Relaxed surfaces of CsHf2Lu4Ga3O15 (P3)

Miller indices refer to the conventional cell with roughly a = 5.8 Å, c = 12.8 Å. A slab's termination, or an adsorbate's site, needn't be the most stable one. Unless it was free, the lattice is the bulk crystal's, which may come from another functional.

A (0001) slab (2 Cs, 6 Ga, 4 Hf, 8 Lu and 30 O atoms), relaxed in r2SCAN with the first 24 atoms held:
50
Lattice="5.7833 0 0 0 10.0169 0 0 0 29.5197" pbc="T T F"
O 1.854 0.128 12.729
O 4.745 1.541 12.729
O 2.076 3.339 12.729
O 4.746 5.137 12.729
O 1.854 6.55 12.729
O 4.967 8.347 12.729
O 0 3.339 14.451
O 2.892 8.347 14.451
O 0 0 14.632
O 2.892 5.008 14.632
Ga 1.897 0.021 14.659
Ga 4.817 1.633 14.659
Ga 1.961 3.355 14.659
Ga 4.789 5.029 14.659
Ga 1.925 6.641 14.659
Ga 4.853 8.364 14.659
O 2.892 1.669 14.863
O 0 6.678 14.863
O 4.933 1.63 16.583
O 1.905 3.457 16.583
O 4.728 4.93 16.583
O 2.041 6.638 16.583
O 4.797 8.466 16.583
O 1.837 9.938 16.583
Cs 2.887 8.334 8.449
O 0.85 1.603 10.682
O 3.87 3.467 10.691
O 1.067 4.949 10.685
O 3.723 6.672 10.677
O 1.006 8.47 10.666
O 3.94 9.9 10.673
Lu 2.893 1.677 11.442
Lu 5.781 6.67 11.459
Hf 0 0.008 11.569
Hf 2.891 5 11.562
Lu 0.001 3.342 11.797
Lu 2.892 8.345 11.985
Lu 2.89 1.658 17.547
Lu 0.002 6.69 17.541
Lu 5.783 3.338 17.595
Hf 2.891 5.015 17.778
Lu 2.895 8.348 17.835
Hf 0.001 10.011 17.776
O 3.949 0.066 18.638
O 3.855 6.558 18.642
O 0.871 8.402 18.63
O 0.935 1.609 18.651
O 3.807 3.402 18.663
O 1.044 5.006 18.656
Cs 5.775 3.353 20.936

A (0001) slab (1 Cs, 3 Ga, 2 Hf, 4 Lu and 15 O atoms), relaxed in r2SCAN with the first 12 atoms held:
25
Lattice="5.7833 0 0 -2.8916 5.0085 0 0 0 26.8366" pbc="T T F"
Lu 2.892 1.669 11.449
Hf 0 0 11.561
Lu 0 3.339 11.93
O 1.854 0.128 12.729
O 4.745 1.541 12.729
O 2.076 3.339 12.729
O 0 3.339 14.451
O 0 0 14.632
Ga 1.897 0.021 14.659
Ga 4.817 1.633 14.659
Ga 1.961 3.355 14.659
O 2.892 1.669 14.863
Cs 0 3.339 8.437
O 0.838 1.634 10.608
O -1.896 3.466 10.608
O 1.058 4.917 10.608
O -0.832 1.669 16.539
O 1.862 3.454 16.539
O -1.031 4.894 16.539
Lu 2.892 1.669 17.55
Hf 0 0 17.751
Lu 0 3.339 17.873
O 3.954 0.071 18.572
O 0.976 1.548 18.572
O 3.744 3.389 18.572
